Relaxed point defects in Hg4Se3S (Pmn21)

Each is one defect in a periodic cell, named by the atoms that it adds and removes. Nearby atoms may have rearranged, and its site needn't be the most stable one. Unless it was free, the lattice is the bulk crystal's, which may come from another functional.

One Hg vacancy (Hg23S6Se18), relaxed in r2SCAN+rVV10:
47
Lattice="0 7.4447 -7.0337 8.5929 0 -7.0337 -8.5929 -7.4447 -7.0337" pbc="T T T"
Hg 1.609 2.007 -18.086
Hg -0.091 -1.106 -17.597
Se -2.188 -2.539 -16.844
Se -0.114 1.292 -16.419
Hg -3.931 1.112 -14.264
Hg 0.08 -6.134 -14.245
Hg -2.151 -2.31 -14.214
Hg 1.858 -2.288 -14.113
Hg 4.448 1.34 -14.118
Hg 6.414 5.099 -13.979
Hg 0.537 0.961 -13.5
Se -1.947 2.584 -13.308
Se -4.371 -1.231 -13.187
S 8.504 6.354 -13.174
Se -1.951 -4.818 -13.139
Se 4.113 -1.107 -13.098
Se 2.326 2.71 -13.083
S -0.147 -1.302 -13.009
Hg -3.028 2.391 -11.047
Hg 6.637 2.399 -10.874
Hg 4.323 6.289 -10.73
Hg -6.421 -4.939 -10.55
Hg -4.17 -1.191 -10.457
Hg -2.292 -4.787 -10.429
Hg 4.383 -1.032 -10.316
Hg 2.286 2.381 -10.059
Se 1.748 -1.633 -9.858
S -4.289 -6.216 -9.756
Se -1.923 -2.29 -9.779
Se -6.472 -2.421 -9.721
Se 0.572 0.434 -9.666
S -4.628 1.254 -9.656
S 4.599 1.388 -9.655
Se -2.304 4.765 -9.668
Se 2.137 4.946 -9.685
Hg 1.752 -2.589 -7.417
Hg -2.537 -2.323 -7.266
Hg 4.657 1.251 -7.043
Hg 1.907 5.111 -7.02
Hg 0.494 0.904 -6.825
Se -6.248 -4.903 -6.355
Se -1.856 2.472 -6.45
Se 4.111 -1.224 -6.321
S -0.209 -1.372 -6.192
Se 2.351 2.571 -6.204
Hg -0.15 -1.591 -3.674
Se 0.082 1.042 -2.789

One Se vacancy (Hg24S6Se17), relaxed in r2SCAN+rVV10:
47
Lattice="0 7.4447 -7.0337 8.5929 0 -7.0337 -8.5929 -7.4447 -7.0337" pbc="T T T"
Hg 0.094 -0.397 -17.418
Hg 1.151 2.054 -17.182
Se -1.961 -2.203 -16.834
Hg 1.902 -2.818 -14.302
Hg -2.54 -2.439 -14.277
Hg -4.148 1.33 -14.255
Hg 4.756 1.26 -14.261
Hg 0.471 -6.392 -14.216
Hg 6.413 5.153 -14.144
Hg 0.882 0.769 -13.466
Se -1.853 2.37 -13.375
Se -1.907 -4.863 -13.292
S -0.084 -1.391 -13.291
Se 4.097 -1.137 -13.209
Se 2.446 2.657 -13.168
Se -4.413 -1.121 -13.101
S 8.471 6.298 -13.09
Hg -2.607 2.247 -10.908
Hg -2.734 -4.702 -10.829
Hg 4.379 6.272 -10.802
Hg 0.24 -1.377 -10.701
Hg 4.817 -0.88 -10.664
Hg -6.598 -4.945 -10.645
Hg 6.333 2.676 -10.587
Hg 2.02 2.556 -10.468
Hg -4.176 -1.19 -10.344
S -4.407 -6.195 -9.772
Se 2.154 -2.957 -9.837
Se -6.537 -2.39 -9.821
Se -0.089 1.129 -9.799
Se -2.099 4.815 -9.774
S -4.471 1.244 -9.661
S 4.315 1.377 -9.699
Se -2.042 -2.505 -9.595
Se 2.292 5.024 -9.552
Hg 1.497 -2.498 -7.4
Hg 0.224 1.121 -7.155
Hg 4.652 1.177 -7.107
Hg -2.452 -2.577 -6.849
Hg 1.906 5.013 -6.781
Se 4.076 -1.277 -6.376
Se 2.315 2.458 -6.26
S -0.182 -1.224 -6.152
Se -1.891 2.6 -6.189
Se -6.279 -5.01 -5.976
Hg 0.155 -1.388 -3.596
Se -0.097 1.186 -2.705
